Relaxed structures from a DFT study of a Si dangling bond (backed by two Si and one Ge) near the interface of HfO2/SiO2 on Si0.5Ge0.5(001) strained to Si

They can include metastable forms and reference structures, such as a clean host or a free molecule. Learned potentials proposed many of the starting structures, and made any amorphous part.

A periodic cell (Ge40H3Hf33O130Si82, charge +1), relaxed in HSE06:
288
Lattice="10.8885 0 0 0 10.8885 0 1.0953 -0.3708 38.3968" pbc="T T T"
O 2.826 2.755 0.045
O 8.286 8.144 0.091
Si 9.445 9.276 0.143
Si 4.015 3.862 0.168
Si 1.951 7.063 0.238
Si 4.008 9.454 0.228
Si 1.578 1.742 0.276
Si 7.192 6.979 0.348
Si 7.463 1.815 0.434
Si 9.088 3.625 0.448
Si 0.181 8.109 1.438
Si 2.811 0.104 1.501
Si 5.624 2.755 1.549
Ge 5.574 8.238 1.529
Si 8.459 0.052 1.569
Si 3.005 5.498 1.573
Ge 10.934 2.804 1.675
Si 8.282 5.422 1.685
Si 4.227 1.392 2.911
Si 9.736 6.8 2.934
Ge 1.514 9.524 2.879
Ge 6.988 9.619 2.937
Ge 1.525 4.211 2.97
Ge 4.288 6.853 3.027
Ge 9.723 1.33 3.109
Ge 6.9 4.102 3.064
Si 5.555 0.042 4.341
Si 2.886 2.757 4.295
Si 8.355 8.182 4.282
Ge 0.232 -0.041 4.444
Si 8.331 2.752 4.414
Si 0.14 5.501 4.403
Si 2.892 8.238 4.352
Ge 5.604 5.498 4.493
Ge 1.586 1.423 5.793
Ge 6.941 1.388 5.757
Ge 4.151 4.108 5.79
Si 9.694 4.112 5.784
Ge 1.533 6.864 5.754
Ge 7.038 6.89 5.815
Ge 9.637 9.521 5.776
Si 4.246 9.565 5.763
Si 2.929 0.033 7.174
Si 8.317 0.048 7.151
Si 11.029 2.745 7.172
Ge 5.585 2.778 7.19
Si 2.865 5.519 7.183
Si 8.366 5.467 7.188
Si 5.586 8.212 7.177
Ge 11.026 8.183 7.206
Si 9.659 1.382 8.541
Ge 4.238 1.398 8.614
Ge 1.526 4.125 8.557
Ge 6.975 4.156 8.616
Si 4.245 6.83 8.562
Ge 9.663 6.814 8.647
Ge 1.539 9.578 8.577
Ge 6.997 9.56 8.561
Si 10.968 0.005 9.921
Si 2.903 8.172 9.942
Ge 5.659 0.046 10.011
Si 8.323 2.719 9.96
Si 2.921 2.828 9.975
Ge 11.052 5.447 10.049
Si 5.565 5.517 10.014
Si 8.326 8.236 10.03
Ge 1.463 1.426 11.188
Ge 4.219 9.569 11.344
Si 4.282 4.131 11.422
Ge 9.56 4.125 11.404
Ge 1.567 6.857 11.414
Ge 6.931 6.904 11.435
Si 9.689 9.556 11.411
Ge 7.016 1.406 11.479
Si 2.825 0.119 12.574
Ge 11.002 2.686 12.701
Si 5.614 2.771 12.848
Si 2.952 5.497 12.793
Si 8.243 5.502 12.844
Si 11.029 8.188 12.784
Si 8.365 -0.021 12.863
Ge 5.536 8.329 13.018
Si 4.236 1.28 14.04
Ge 1.583 4.034 14.013
Ge 1.611 9.59 14.007
Ge 9.765 1.277 14.248
Si 9.718 6.783 14.154
Ge 6.964 4.096 14.328
Ge 4.189 6.796 14.383
Ge 7.251 9.571 14.559
Si 5.03 10.167 14.967
Si 10.924 5.178 15.346
Si 2.667 2.45 15.38
Si 0.554 0.156 15.516
Si 8.709 2.946 15.501
Si 3.217 8.681 15.494
Si 5.858 5.747 15.67
Si 8.329 7.762 15.799
O 1.577 1.362 15.9
O 9.814 4.09 15.919
O 7.039 6.81 16.032
H 0.756 5.847 16.446
O 3.122 3.244 16.712
O 8.181 2.184 16.833
O 11.215 10.246 16.922
O 2.527 8.717 16.987
O 5.155 5.42 17.087
O 8.989 8.001 17.268
Si 1.317 9.367 17.887
O 6.526 3.555 18.216
Si 7.898 2.705 18.346
Si 2.639 3.332 18.267
O 10.113 5.871 18.335
O 1.122 3.943 18.363
Si 5.356 4.633 18.48
Si 9.863 7.453 18.543
O 11.292 8.207 18.529
O 9.282 3.441 18.791
O 2.713 1.855 18.878
O 3.866 4.168 18.939
Si 10.566 4.446 18.983
O 1.995 10.244 19.049
O 7.479 1.494 19.296
O 5.971 5.554 19.647
Si 2.109 0.75 19.879
O 9.077 7.725 19.949
O 0.612 1.274 20.234
O 6.71 10.064 20.305
O 10.783 4.672 20.547
Si 7.572 0.535 20.587
O 9.173 0.265 20.747
O 2.984 0.588 21.209
Si 6.428 5.18 21.162
Si 10.425 1.03 21.393
O 7.871 4.523 21.405
Si 9.249 7.98 21.553
Hf 6.04 8.798 21.648
O 5.322 4.155 21.786
O 6.429 6.658 21.842
O 10.418 8.938 21.914
O 7.123 1.194 21.977
O 3.296 5.758 22.004
O 10.066 2.41 22.235
Hf 9.759 4.458 22.17
O 4.192 8.227 22.184
O 9.362 6.567 22.392
O 7.909 8.558 22.365
O 2.896 3.148 22.515
Si 3.929 4.371 22.542
O 1.601 7.701 22.481
O 11.064 0.27 22.671
Si 3.063 7.192 22.7
O 5.45 10.264 22.917
Hf 3.183 1.039 23.134
O 11.321 4.808 23.481
Hf 0.74 9.231 23.458
O 2.633 9.956 23.613
Hf 7.627 6.644 23.667
Hf 6.621 0.85 23.872
O 4.939 1.947 23.914
O 1.618 1.819 24.052
O 3.879 4.608 24.192
O 6.514 5.021 24.157
Hf 10.473 1.54 24.294
O 8.444 1.988 24.339
O 8.898 4.868 24.273
O 3.399 7.222 24.371
O 5.925 7.623 24.367
Hf 1.882 3.831 24.515
Hf 4.482 9.202 24.468
O 11.505 7.828 24.988
Hf 10.468 6.033 25.07
O 8.777 7.446 25.116
O 10.679 10.608 25.068
O 6.255 10.162 25.234
Hf 5.084 5.929 25.322
O 3.746 0.341 25.389
Hf 7.538 3.614 25.35
O 11.042 3.071 25.592
O 1.419 5.487 25.79
O 6.616 1.683 25.868
Hf 4.58 2.199 26.049
O 2.752 3.007 26.226
O 5.625 4.017 26.259
Hf 2.196 7.321 26.345
O 3.747 8.782 26.36
O 6.739 6.275 26.656
O 3.797 6.036 26.839
O 9.827 5.999 26.941
O 8.644 9.771 26.855
Hf 6.861 -0.243 27.098
Hf 8.341 7.587 27.119
Hf 10.563 10.43 27.124
O 1.491 0.777 27.186
O 8.024 3.76 27.243
O 1.318 9.123 27.203
Hf 3.052 10.477 27.243
O 9.964 1.46 27.372
Hf 0.972 2.714 27.497
O 4.728 0.897 27.677
O 6.545 8.821 27.895
Hf 6.548 4.924 28.228
O 1.98 6.904 28.398
O 10.013 7.938 28.352
O 7.297 1.143 28.52
O 10.423 3.916 28.535
Hf 8.909 2.501 28.712
O 2.279 3.787 28.651
O 4.946 3.679 28.79
Hf 3.416 5.47 28.822
O 8.062 6.18 28.875
Hf 9.994 5.86 29.081
O 5.256 6.397 29.177
O 2.805 9.723 29.202
O 10.658 10.331 29.201
Hf 0.869 8.514 29.308
Hf 5.632 1.887 29.536
O 0.957 1.87 29.686
O 7.333 3.47 29.74
Hf 5.805 8.334 29.723
O 5.439 10.485 29.976
O 3.767 1.513 30.23
O 11.101 6.941 30.445
Hf 2.39 2.972 30.534
O 9.303 1.876 30.601
O 2.932 5.109 30.706
O 7.415 8.217 30.707
Hf 3.645 10.371 30.85
Hf 10.926 0.489 30.914
O 9.574 4.655 31.083
O 4.446 8.485 31.225
O 0.938 9.362 31.215
O 5.887 2.503 31.577
Hf 7.962 3.245 31.729
O 1.98 0.854 31.93
O 1.097 3.694 31.989
Si 10.617 4.5 32.295
Si 7.749 8.411 32.272
O 3.54 3.392 32.393
O 7.109 4.925 32.423
O 9.206 7.849 32.535
Hf 11.194 7.868 32.47
O 9.913 0.099 32.608
O 2.432 7.22 32.59
O 7.499 9.955 32.653
Si 4.861 2.606 32.843
Hf 2.55 5.194 32.782
O 11.275 5.815 32.945
O 7.848 1.711 32.965
O 3.252 9.848 33.025
O 6.541 7.594 33.087
O 4.284 1.129 33.219
Si 8.444 0.251 33.253
Si 2.778 0.479 33.318
O 4.765 5.958 33.275
Hf 4.094 7.96 33.285
O 9.811 3.585 33.402
Si 6.412 5.945 33.423
O 5.451 3.321 34.185
O 11.218 8.714 34.269
O 1.95 0.784 34.633
O 2.469 5.215 34.746
O 7.216 5.85 34.841
O 8.293 0.071 34.878
Si 10.014 3.433 35.058
O 3.457 7.627 35.147
O 11.534 2.879 35.421
O 8.82 2.509 35.592
O 9.664 4.909 35.599
O 9.294 7.46 35.594
O 3.508 2.53 35.676
Si 5.131 2.792 35.706
Si 10.788 8.138 35.699
O 6.221 1.573 35.838
Si 1.979 1.947 35.766
Si 8.519 6.055 35.794
Si 2.479 6.467 35.76
Si 7.831 1.248 35.876
O 11.866 6.996 36.073
O 5.455 3.78 36.969
O 10.829 9.212 36.954
O 1.889 1.24 37.224
O 2.899 5.896 37.229
O 7.905 5.969 37.298
O 8.143 0.795 37.388
H 5.706 9.632 37.383
H 10.66 3.675 37.516
O 3.972 7.974 38.233

A periodic cell (Ge40H3Hf33O130Si82, charge -1), relaxed in HSE06:
288
Lattice="10.8885 0 0 0 10.8885 0 1.0953 -0.3708 38.3968" pbc="T T T"
O 2.848 2.722 0.007
O 8.314 8.104 0.055
Si 4.031 3.835 0.175
Si 1.968 7.042 0.249
Si 9.461 9.249 0.151
Si 4.03 9.423 0.242
Si 1.6 1.715 0.281
Si 7.476 1.788 0.447
Si 7.212 6.954 0.355
Si 9.104 3.593 0.457
Si 0.2 8.088 1.449
Si 2.831 0.074 1.51
Ge 5.598 8.207 1.539
Si 8.471 0.02 1.577
Si 5.638 2.729 1.559
Si 3.02 5.47 1.578
Ge 0.069 2.775 1.68
Si 8.302 5.395 1.689
Si 4.248 1.362 2.925
Si 9.758 6.771 2.945
Ge 1.536 9.498 2.895
Ge 1.546 4.18 2.983
Ge 4.313 6.818 3.036
Ge 7.011 9.582 2.954
Ge 9.747 1.297 3.115
Ge 6.923 4.073 3.075
Si 2.91 2.729 4.313
Si 8.383 8.15 4.303
Si 5.578 0.005 4.352
Si 8.354 2.717 4.424
Si 0.164 5.473 4.416
Si 2.92 8.206 4.362
Ge 5.629 5.467 4.51
Ge 0.253 10.821 4.464
Ge 6.973 1.34 5.766
Ge 1.61 1.396 5.816
Ge 4.182 4.072 5.811
Si 9.716 4.081 5.797
Ge 1.567 6.831 5.765
Ge 7.064 6.861 5.836
Si 4.267 9.535 5.783
Ge 9.669 9.484 5.801
Si 2.952 0.006 7.201
Si 8.348 0.01 7.18
Ge 5.612 2.718 7.192
Si 11.051 2.721 7.195
Si 8.394 5.434 7.205
Si 2.898 5.491 7.203
Ge 11.073 8.149 7.223
Si 5.611 8.185 7.199
Ge 4.265 1.367 8.647
Si 9.691 1.352 8.573
Ge 1.551 4.102 8.577
Ge 6.994 4.096 8.607
Si 4.272 6.805 8.591
Ge 7.016 9.533 8.593
Ge 1.566 9.551 8.612
Ge 9.697 6.794 8.657
Si 10.997 -0.023 9.969
Si 8.338 2.683 9.977
Si 2.942 2.804 10
Si 5.593 5.437 9.995
Si 2.956 8.174 9.983
Si 8.355 8.189 10.038
Ge 5.676 0.014 10.051
Ge 11.087 5.434 10.066
Ge 1.552 1.355 11.239
Ge 9.626 4.058 11.405
Ge 6.96 6.803 11.386
Ge 1.6 6.857 11.431
Ge 4.304 9.508 11.435
Ge 7.034 1.383 11.517
Si 4.299 4.104 11.456
Si 9.68 9.539 11.45
Si 2.947 0.103 12.663
Ge 11.051 2.632 12.698
Si 2.998 5.525 12.823
Si 8.306 5.469 12.799
Si 11.065 8.199 12.803
Si 8.317 -0.079 12.931
Si 5.592 2.713 12.896
Ge 5.689 8.178 12.93
Ge 1.567 4.074 13.996
Ge 1.644 9.607 14.038
Si 9.685 6.834 14.146
Si 4.292 1.231 14.22
Ge 9.739 1.279 14.242
Ge 6.957 4.125 14.279
Ge 4.197 6.917 14.392
Ge 6.948 9.579 14.522
Si 2.667 2.494 15.336
Si 10.896 5.227 15.311
Si 0.557 0.2 15.492
Si 8.699 2.992 15.458
Si 3.357 8.896 15.535
Si 5.853 5.785 15.623
Si 8.241 7.87 15.738
Si 5.123 10.557 15.844
O 1.559 1.422 15.892
O 9.813 4.116 15.915
O 7.071 6.777 16.057
H 0.743 5.868 16.421
O 3.091 3.306 16.692
O 8.165 2.248 16.812
O 11.223 10.298 16.917
O 2.505 8.696 16.979
O 5.173 5.392 17.052
O 8.95 8.067 17.231
Si 1.316 9.379 17.84
Si 2.617 3.376 18.227
Si 7.893 2.728 18.32
O 6.5 3.544 18.307
O 10.072 5.922 18.328
O 1.101 3.99 18.368
Si 5.332 4.644 18.451
Si 9.824 7.514 18.48
O 11.254 8.259 18.527
O 9.262 3.482 18.803
O 2.681 1.903 18.868
O 3.841 4.201 18.936
Si 10.541 4.496 18.942
O 1.981 10.251 19.04
O 7.544 1.491 19.275
O 5.932 5.586 19.634
Si 2.088 0.768 19.822
O 9.055 7.762 19.932
O 0.588 1.284 20.212
O 6.706 10.083 20.3
O 10.757 4.714 20.525
Si 7.572 0.553 20.564
O 9.157 0.249 20.805
Si 6.398 5.188 21.128
O 2.955 0.619 21.178
Si 10.425 1.036 21.378
O 7.844 4.545 21.415
Si 9.228 7.989 21.525
Hf 6.03 8.795 21.596
O 5.304 4.158 21.775
O 6.39 6.657 21.84
O 7.093 1.226 21.948
O 3.282 5.775 21.999
O 10.378 8.947 21.953
Hf 9.746 4.472 22.124
O 10.063 2.416 22.23
O 4.187 8.244 22.229
O 7.876 8.549 22.347
O 9.347 6.576 22.38
O 2.865 3.17 22.505
Si 3.912 4.381 22.523
O 1.59 7.718 22.477
O 11.092 0.289 22.657
Si 3.048 7.201 22.701
O 5.465 10.253 22.891
Hf 3.15 1.052 23.081
Hf 0.73 9.248 23.45
O 11.301 4.815 23.47
Hf 7.606 6.634 23.636
O 2.63 9.975 23.603
Hf 6.605 0.857 23.83
O 4.91 1.936 23.887
O 1.612 1.834 24.052
O 3.868 4.609 24.179
O 6.497 5.012 24.156
Hf 10.464 1.556 24.267
O 8.433 1.99 24.327
O 8.88 4.875 24.27
O 3.376 7.217 24.374
O 5.912 7.608 24.381
Hf 4.481 9.198 24.436
Hf 1.868 3.842 24.497
Hf 10.451 6.044 25.044
O 11.49 7.841 24.984
O 8.753 7.447 25.1
O 10.667 10.623 25.055
O 6.248 10.164 25.211
Hf 7.529 3.615 25.337
Hf 5.072 5.925 25.317
O 3.74 0.34 25.401
O 11.029 3.074 25.583
O 6.597 1.686 25.842
O 1.4 5.495 25.777
Hf 4.562 2.194 26.02
O 2.74 3.017 26.216
O 5.614 4.015 26.264
Hf 2.185 7.326 26.33
O 3.737 8.782 26.343
O 6.726 6.277 26.659
O 3.781 6.034 26.833
O 8.64 9.773 26.84
O 9.814 6.006 26.924
Hf 6.858 -0.234 27.067
Hf 8.331 7.585 27.097
Hf 10.56 10.434 27.107
O 1.488 0.779 27.182
O 8.015 3.759 27.234
O 1.312 9.128 27.196
Hf 3.053 10.477 27.23
O 9.961 1.461 27.368
Hf 0.968 2.717 27.478
O 4.722 0.912 27.672
O 6.532 8.837 27.882
Hf 6.54 4.922 28.22
O 10.005 7.94 28.34
O 1.97 6.908 28.389
O 7.29 1.147 28.5
O 10.417 3.92 28.522
O 2.269 3.793 28.641
Hf 8.904 2.504 28.701
O 4.936 3.692 28.802
Hf 3.408 5.476 28.814
O 8.056 6.177 28.869
Hf 9.988 5.864 29.063
O 5.247 6.407 29.168
O 2.804 9.72 29.198
O 10.653 10.333 29.19
Hf 0.861 8.515 29.298
Hf 5.625 1.887 29.522
O 0.953 1.873 29.682
O 7.328 3.467 29.732
Hf 5.799 8.342 29.709
O 5.437 10.494 29.974
O 3.76 1.513 30.218
O 11.094 6.94 30.432
Hf 2.389 2.977 30.521
O 9.298 1.872 30.588
O 2.925 5.112 30.698
O 7.409 8.219 30.695
Hf 3.641 10.373 30.845
Hf 10.924 0.488 30.902
O 9.574 4.646 31.077
O 4.448 8.488 31.216
O 0.929 9.359 31.207
O 5.884 2.499 31.568
Hf 7.96 3.24 31.721
O 1.977 0.845 31.921
O 1.098 3.687 31.982
Si 10.616 4.491 32.29
Si 7.747 8.408 32.26
O 3.542 3.39 32.381
O 7.109 4.922 32.413
O 9.205 7.844 32.514
Hf 11.194 7.865 32.468
O 9.912 0.098 32.597
O 2.432 7.215 32.58
O 7.501 9.951 32.642
Si 4.86 2.601 32.837
Hf 2.548 5.188 32.779
O 7.846 1.703 32.948
O 11.275 5.809 32.933
O 3.247 9.84 33.018
O 6.544 7.589 33.077
Si 8.445 0.247 33.248
O 4.28 1.119 33.195
Si 2.774 0.473 33.311
O 4.769 5.955 33.265
Hf 4.092 7.954 33.282
O 9.815 3.575 33.395
Si 6.416 5.941 33.419
O 5.454 3.308 34.178
O 11.209 8.709 34.261
O 1.949 0.775 34.625
O 2.48 5.21 34.736
O 7.221 5.844 34.832
O 8.296 0.065 34.868
Si 10.021 3.422 35.059
O 3.456 7.619 35.135
O 11.542 2.867 35.407
O 8.822 2.497 35.574
O 9.669 4.902 35.583
O 9.295 7.45 35.574
O 3.513 2.519 35.652
Si 5.137 2.781 35.708
Si 10.786 8.129 35.699
O 6.226 1.558 35.82
Si 1.986 1.933 35.77
Si 8.522 6.046 35.798
Si 2.483 6.456 35.763
Si 7.837 1.236 35.881
O 11.864 6.978 36.039
O 5.467 3.766 36.963
O 10.842 9.195 36.95
O 1.905 1.219 37.217
O 2.899 5.888 37.224
O 7.912 5.952 37.293
O 8.156 0.783 37.382
H 5.725 9.601 37.392
H 10.653 3.627 37.509
O 4.001 7.94 38.22

A periodic cell (Ge40H3Hf33O130Si82, net moment 1 μB), relaxed in HSE06:
288
Lattice="10.8885 0 0 0 10.8885 0 1.0953 -0.3708 38.3968" pbc="T T T"
O 2.844 2.732 0.025
O 8.309 8.116 0.074
Si 9.459 9.259 0.15
Si 4.028 3.844 0.173
Si 1.966 7.05 0.245
Si 4.028 9.434 0.238
Si 1.595 1.724 0.279
Si 7.475 1.798 0.442
Si 7.208 6.961 0.354
Si 9.102 3.604 0.455
Si 0.198 8.095 1.446
Si 2.828 0.084 1.508
Ge 5.594 8.217 1.536
Si 8.47 0.031 1.574
Si 5.637 2.738 1.555
Si 3.018 5.479 1.576
Ge 0.065 2.784 1.679
Si 8.3 5.403 1.689
Si 4.246 1.372 2.92
Si 9.756 6.78 2.941
Ge 1.533 9.506 2.89
Ge 7.008 9.593 2.947
Ge 1.543 4.189 2.978
Ge 4.309 6.829 3.032
Ge 9.743 1.307 3.113
Ge 6.92 4.081 3.072
Si 5.575 0.016 4.347
Si 2.907 2.738 4.306
Si 8.378 8.161 4.295
Si 8.352 2.727 4.419
Si 0.161 5.481 4.41
Si 2.916 8.216 4.358
Ge 5.625 5.476 4.503
Ge 0.25 10.828 4.457
Ge 1.607 1.404 5.806
Ge 6.97 1.351 5.76
Ge 4.177 4.083 5.804
Si 9.714 4.09 5.791
Ge 1.562 6.839 5.76
Ge 7.06 6.87 5.827
Si 4.264 9.545 5.776
Ge 9.665 9.494 5.793
Si 2.948 0.014 7.191
Si 8.345 0.02 7.17
Ge 5.608 2.731 7.184
Si 11.049 2.728 7.184
Si 8.39 5.444 7.196
Si 2.892 5.499 7.197
Si 5.607 8.193 7.189
Ge 11.066 8.157 7.214
Ge 4.261 1.378 8.634
Si 9.688 1.361 8.562
Ge 1.547 4.108 8.57
Ge 6.991 4.11 8.599
Si 4.267 6.815 8.581
Ge 9.692 6.8 8.649
Ge 7.014 9.539 8.581
Ge 1.563 9.558 8.6
Ge 5.674 0.023 10.035
Si 10.995 -0.016 9.953
Si 8.34 2.698 9.964
Si 2.939 2.81 9.99
Si 5.589 5.455 9.987
Si 2.945 8.177 9.973
Si 8.35 8.199 10.028
Ge 11.079 5.436 10.057
Ge 1.534 1.373 11.225
Si 4.294 4.12 11.438
Ge 9.616 4.071 11.404
Ge 6.962 6.814 11.384
Ge 1.59 6.857 11.422
Ge 4.295 9.522 11.413
Si 9.682 9.543 11.431
Ge 7.034 1.393 11.494
Si 2.914 0.095 12.636
Ge 11.039 2.641 12.698
Si 2.977 5.514 12.813
Si 8.295 5.473 12.806
Si 11.047 8.191 12.79
Si 8.343 -0.047 12.9
Si 5.617 2.752 12.865
Ge 5.658 8.183 12.919
Ge 1.554 4.074 14.002
Ge 1.607 9.611 14.025
Si 4.245 1.314 14.141
Si 9.689 6.821 14.15
Ge 9.743 1.288 14.251
Ge 6.962 4.127 14.299
Ge 4.204 6.873 14.38
Ge 7.055 9.527 14.471
Si 10.893 5.22 15.329
Si 2.64 2.51 15.362
Si 5.044 10.413 15.438
Si 0.546 0.194 15.508
Si 8.695 2.983 15.48
Si 3.259 8.789 15.508
Si 5.85 5.773 15.651
Si 8.268 7.829 15.764
O 1.567 1.402 15.898
O 9.808 4.112 15.923
O 7.055 6.788 16.067
H 0.746 5.867 16.432
O 3.088 3.298 16.711
O 8.158 2.228 16.821
O 11.219 10.282 16.922
O 2.505 8.694 16.988
O 5.151 5.407 17.069
O 8.962 8.058 17.241
Si 1.31 9.378 17.865
Si 7.881 2.724 18.332
Si 2.611 3.37 18.255
O 6.49 3.546 18.267
O 10.074 5.912 18.325
O 1.094 3.979 18.371
Si 5.329 4.645 18.469
Si 9.827 7.5 18.506
O 11.259 8.246 18.533
O 9.253 3.476 18.796
O 2.685 1.892 18.876
O 3.837 4.199 18.947
Si 10.535 4.487 18.961
O 1.994 10.255 19.038
O 7.504 1.492 19.279
O 5.944 5.577 19.639
Si 2.091 0.765 19.85
O 9.05 7.756 19.936
O 0.59 1.274 20.221
O 6.694 10.079 20.299
O 10.752 4.711 20.534
Si 7.562 0.548 20.574
O 9.154 0.259 20.775
Si 6.405 5.191 21.144
O 2.962 0.61 21.194
Si 10.415 1.036 21.385
O 7.848 4.539 21.41
Si 9.229 7.992 21.535
Hf 6.027 8.803 21.624
O 5.305 4.164 21.779
O 6.402 6.665 21.84
O 10.393 8.945 21.928
O 7.099 1.215 21.96
O 3.281 5.772 22.001
Hf 9.743 4.47 22.148
O 10.058 2.418 22.228
O 4.182 8.241 22.209
O 9.343 6.578 22.382
O 7.885 8.563 22.356
O 2.874 3.164 22.511
Si 3.913 4.382 22.533
O 1.588 7.714 22.48
O 11.065 0.283 22.665
Si 3.048 7.201 22.702
O 5.446 10.267 22.904
Hf 3.163 1.049 23.109
O 11.304 4.815 23.475
Hf 0.726 9.243 23.453
O 2.621 9.971 23.607
Hf 7.61 6.646 23.652
Hf 6.607 0.86 23.851
O 4.919 1.949 23.902
O 1.608 1.829 24.05
O 3.866 4.616 24.185
O 6.499 5.023 24.155
Hf 10.462 1.552 24.28
O 8.432 1.996 24.33
O 8.883 4.878 24.27
O 3.38 7.225 24.373
O 5.912 7.622 24.374
Hf 1.869 3.84 24.505
Hf 4.473 9.206 24.453
O 11.491 7.838 24.986
Hf 10.454 6.042 25.058
O 8.759 7.451 25.108
O 10.666 10.62 25.062
O 6.248 10.168 25.221
Hf 7.527 3.62 25.343
Hf 5.072 5.932 25.32
O 3.739 0.344 25.392
O 11.03 3.076 25.587
O 1.404 5.495 25.783
O 6.602 1.689 25.855
Hf 4.566 2.2 26.035
O 2.741 3.015 26.219
O 5.613 4.02 26.26
Hf 2.185 7.327 26.337
O 3.737 8.786 26.352
O 6.728 6.279 26.657
O 3.783 6.039 26.836
O 8.637 9.776 26.849
O 9.815 6.006 26.933
Hf 6.854 -0.235 27.082
Hf 8.331 7.59 27.109
Hf 10.556 10.436 27.116
O 1.486 0.781 27.183
O 8.015 3.763 27.238
O 1.31 9.129 27.199
Hf 3.048 10.48 27.238
O 9.959 1.464 27.37
Hf 0.966 2.719 27.488
O 4.721 0.906 27.673
O 6.535 8.831 27.888
Hf 6.54 4.926 28.225
O 10.004 7.942 28.347
O 1.97 6.909 28.393
O 7.29 1.149 28.509
O 10.416 3.922 28.528
O 2.271 3.793 28.645
Hf 8.903 2.506 28.707
O 4.938 3.687 28.795
Hf 3.407 5.477 28.819
O 8.055 6.182 28.872
Hf 9.987 5.865 29.074
O 5.248 6.404 29.172
O 2.801 9.725 29.2
O 10.652 10.335 29.196
Hf 0.861 8.518 29.304
Hf 5.626 1.89 29.53
O 0.952 1.875 29.683
O 7.328 3.473 29.737
Hf 5.8 8.341 29.717
O 5.436 10.492 29.974
O 3.761 1.515 30.224
O 11.095 6.943 30.438
Hf 2.387 2.977 30.527
O 9.298 1.877 30.594
O 2.926 5.113 30.701
O 7.41 8.22 30.702
Hf 3.641 10.374 30.848
Hf 10.923 0.492 30.908
O 9.573 4.653 31.081
O 4.445 8.489 31.22
O 0.931 9.363 31.211
O 5.884 2.503 31.573
Hf 7.959 3.245 31.726
O 1.977 0.852 31.925
O 1.096 3.692 31.986
Si 10.615 4.498 32.293
Si 7.747 8.412 32.267
O 3.541 3.393 32.387
O 7.108 4.925 32.419
O 9.204 7.849 32.525
Hf 11.193 7.869 32.471
O 9.911 0.101 32.602
O 2.431 7.219 32.586
O 7.499 9.955 32.647
Si 4.859 2.605 32.841
Hf 2.548 5.193 32.782
O 11.274 5.814 32.939
O 7.845 1.709 32.956
O 3.247 9.846 33.02
O 6.542 7.594 33.083
O 4.28 1.125 33.205
Si 8.443 0.251 33.251
Si 2.774 0.478 33.314
O 4.767 5.959 33.271
Hf 4.092 7.959 33.285
O 9.812 3.581 33.399
Si 6.414 5.945 33.423
O 5.453 3.315 34.182
O 11.213 8.713 34.267
O 1.949 0.781 34.629
O 2.475 5.214 34.742
O 7.219 5.849 34.838
O 8.295 0.069 34.873
Si 10.018 3.428 35.059
O 3.456 7.624 35.142
O 11.539 2.873 35.415
O 8.822 2.503 35.584
O 9.668 4.906 35.591
O 9.295 7.456 35.585
O 3.512 2.525 35.664
Si 5.135 2.786 35.708
Si 10.787 8.134 35.701
O 6.225 1.565 35.829
Si 1.984 1.94 35.77
Si 8.522 6.051 35.797
Si 2.482 6.462 35.763
Si 7.836 1.243 35.88
O 11.866 6.987 36.056
O 5.464 3.772 36.967
O 10.838 9.203 36.954
O 1.901 1.228 37.221
O 2.901 5.892 37.227
O 7.912 5.958 37.297
O 8.152 0.788 37.386
H 5.724 9.612 37.391
H 10.661 3.645 37.514
O 3.995 7.953 38.228
